Relaxed structures: Pm-3m Sr3BiN(110) on F-43m CdS(110)

2 cells of Sr3BiN(110) on 3 of CdS(110), with [1-10] along [1-1-2]; the film is strained by −2.5% and −2.5% in the plane and +1.3% along its normal. The learned potential PET-MAD placed the film on the substrate, for up to three pairs of terminations. DFT then relaxed up to 6 Å on each side of the interface, with the rest of the substrate held and the rest of the film rigid, and the same atoms of each slab alone.

The interface (12 Bi, 33 Cd, 12 N, 33 S and 36 Sr atoms), relaxed in r2SCAN+rVV10:
126
Lattice="4.1451 5.862 0 -8.2902 5.862 0 0 0 57.6" pbc="T T F"
S -2.065 1.59 6.86
S -6.21 7.452 6.86
S -2.065 7.452 6.86
Cd 0.007 0.443 7.509
Cd -4.138 6.305 7.509
Cd 0.007 6.305 7.509
Cd -2.067 2.965 8.957
Cd 2.078 2.965 8.957
Cd -2.067 8.827 8.957
S -4.14 4.418 9.126
S 0.005 4.418 9.126
S -4.14 10.28 9.126
S -2.069 1.511 11.098
S -6.214 7.373 11.098
S -2.069 7.373 11.098
Cd 0.003 0.048 11.192
Cd -4.142 5.91 11.192
Cd 0.003 5.91 11.192
Cd -2.072 2.931 13.202
Cd 2.072 2.931 13.202
S -4.145 4.396 13.202
S 0 4.397 13.202
Cd -2.072 8.793 13.202
S -4.145 10.258 13.202
Cd 0 0 15.275
S -2.073 1.466 15.275
Cd -4.145 5.862 15.275
Cd 0 5.862 15.275
S -6.218 7.327 15.275
S -2.073 7.328 15.275
Cd -2.072 2.931 17.347
Cd 2.072 2.931 17.347
S -4.145 4.396 17.347
S 0 4.397 17.347
Cd -2.072 8.793 17.347
S -4.145 10.258 17.347
Cd 0 0 19.419
S -2.073 1.466 19.419
Cd -4.145 5.862 19.419
Cd 0 5.862 19.419
S -6.218 7.327 19.419
S -2.073 7.328 19.419
Cd -2.072 2.931 21.492
Cd 2.072 2.931 21.492
S -4.145 4.396 21.492
S 0 4.397 21.492
Cd -2.072 8.793 21.492
S -4.145 10.258 21.492
S 2.085 7.191 23.402
Cd -0.073 5.921 23.508
S -2.183 7.302 23.521
S -6.176 7.324 23.595
Cd -4.084 11.68 23.641
Cd -4.192 5.741 23.675
Cd -2.192 2.974 25.274
S -0.109 4.336 25.401
Cd 2.099 3.147 25.46
Cd -2.101 8.726 25.555
S -4.238 4.383 25.855
S -4.064 10.429 25.94
S 1.768 7.273 27.261
S -2.021 7.117 27.608
Cd -0.145 0.685 27.936
S -6.512 8.204 27.893
Sr 0.102 5.058 28.187
Cd -0.022 8.755 28.194
Sr -3.824 9.002 28.767
Cd -5.739 6.119 29.697
Sr -2.438 6.145 30.4
N -0.359 4.779 30.712
Sr 1.511 3.148 30.786
Bi 3.802 6.015 30.83
N -4.53 7.63 30.788
Bi -4.669 3.473 30.892
Sr -1.509 3.325 32.417
Sr 0.626 6.254 32.381
Sr -3.494 9.084 32.569
Sr -5.473 6.227 32.789
Sr -0.423 0.33 34.403
N -2.465 1.81 34.373
Bi 1.657 3.27 34.427
N -6.608 4.712 34.448
Sr -4.536 3.226 34.498
Bi -2.434 6.191 34.46
Sr -1.433 3.254 36.278
Sr -5.578 6.185 36.278
Sr 0.639 6.185 36.278
Sr -3.506 9.116 36.278
Bi -0.397 0.323 38.145
Bi -4.542 3.254 38.145
Sr 1.675 3.254 38.145
N -0.397 4.72 38.145
Sr -2.47 6.185 38.145
N -4.542 7.651 38.145
Sr -1.433 3.254 40.011
Sr -5.578 6.185 40.011
Sr 0.639 6.185 40.011
Sr -3.506 9.116 40.011
Sr -0.397 0.323 41.878
N -2.47 1.789 41.878
Sr -4.542 3.254 41.878
Bi 1.675 3.254 41.878
N -6.615 4.72 41.878
Bi -2.47 6.185 41.878
Sr -1.433 3.254 43.744
Sr -5.578 6.185 43.744
Sr 0.639 6.185 43.744
Sr -3.506 9.116 43.744
Bi -0.397 0.323 45.611
Bi -4.542 3.254 45.611
Sr 1.675 3.254 45.611
N -0.397 4.72 45.611
Sr -2.47 6.185 45.611
N -4.542 7.651 45.611
Sr -1.502 3.16 47.344
Sr -5.647 6.091 47.344
Sr 0.598 6.125 47.607
Sr -3.547 9.056 47.607
Bi 1.625 3.184 49.171
Bi -2.52 6.115 49.171
N -2.341 1.97 49.398
N -6.487 4.901 49.398
Sr 3.603 5.979 49.556
Sr -0.543 8.91 49.556
Sr -1.251 3.512 50.771
Sr -5.396 6.443 50.771

The strained slab of Pm-3m Sr3BiN(110) alone (12 Bi, 12 N and 36 Sr atoms), relaxed in r2SCAN+rVV10:
60
Lattice="4.1451 5.862 0 -8.2902 5.862 0 0 0 34.56" pbc="T T F"
Sr 0.83 6.468 6.519
Sr -3.313 9.399 6.519
Sr 1.535 3.067 7.827
Sr -2.61 5.998 7.829
N -0.264 4.918 7.914
N -4.409 7.85 7.914
Bi 3.679 6.098 8.105
Bi -0.466 9.029 8.107
Sr -1.496 3.177 9.694
Sr -5.642 6.108 9.695
Sr 0.563 6.088 9.957
Sr -3.584 9.02 9.957
Sr -0.399 0.335 11.691
N -2.469 1.802 11.669
Bi 1.637 3.212 11.673
Sr -4.544 3.265 11.689
N -6.615 4.734 11.669
Bi -2.508 6.143 11.673
Sr -1.441 3.256 13.536
Sr -5.586 6.187 13.536
Sr 0.632 6.187 13.536
Sr -3.514 9.118 13.536
Bi -0.405 0.325 15.403
Bi -4.55 3.256 15.403
Sr 1.668 3.256 15.403
N -0.405 4.722 15.403
Sr -2.477 6.187 15.403
N -4.55 7.653 15.403
Sr -1.441 3.256 17.269
Sr -5.586 6.187 17.269
Sr 0.632 6.187 17.269
Sr -3.514 9.118 17.269
Sr -0.405 0.325 19.136
N -2.477 1.791 19.136
Sr -4.55 3.256 19.136
Bi 1.668 3.256 19.136
N -6.622 4.722 19.136
Bi -2.477 6.187 19.136
Sr -1.441 3.256 21.002
Sr -5.586 6.187 21.002
Sr 0.632 6.187 21.002
Sr -3.514 9.118 21.002
Bi -0.405 0.325 22.869
Bi -4.55 3.256 22.869
Sr 1.668 3.256 22.869
N -0.405 4.722 22.869
Sr -2.477 6.187 22.869
N -4.55 7.653 22.869
Sr -1.51 3.162 24.602
Sr -5.655 6.093 24.602
Sr 0.59 6.127 24.865
Sr -3.554 9.058 24.865
Bi 1.618 3.186 26.43
Bi -2.527 6.117 26.43
N -2.349 1.971 26.656
N -6.494 4.902 26.656
Sr 3.595 5.981 26.814
Sr -0.55 8.912 26.814
Sr -1.259 3.513 28.029
Sr -5.404 6.444 28.029
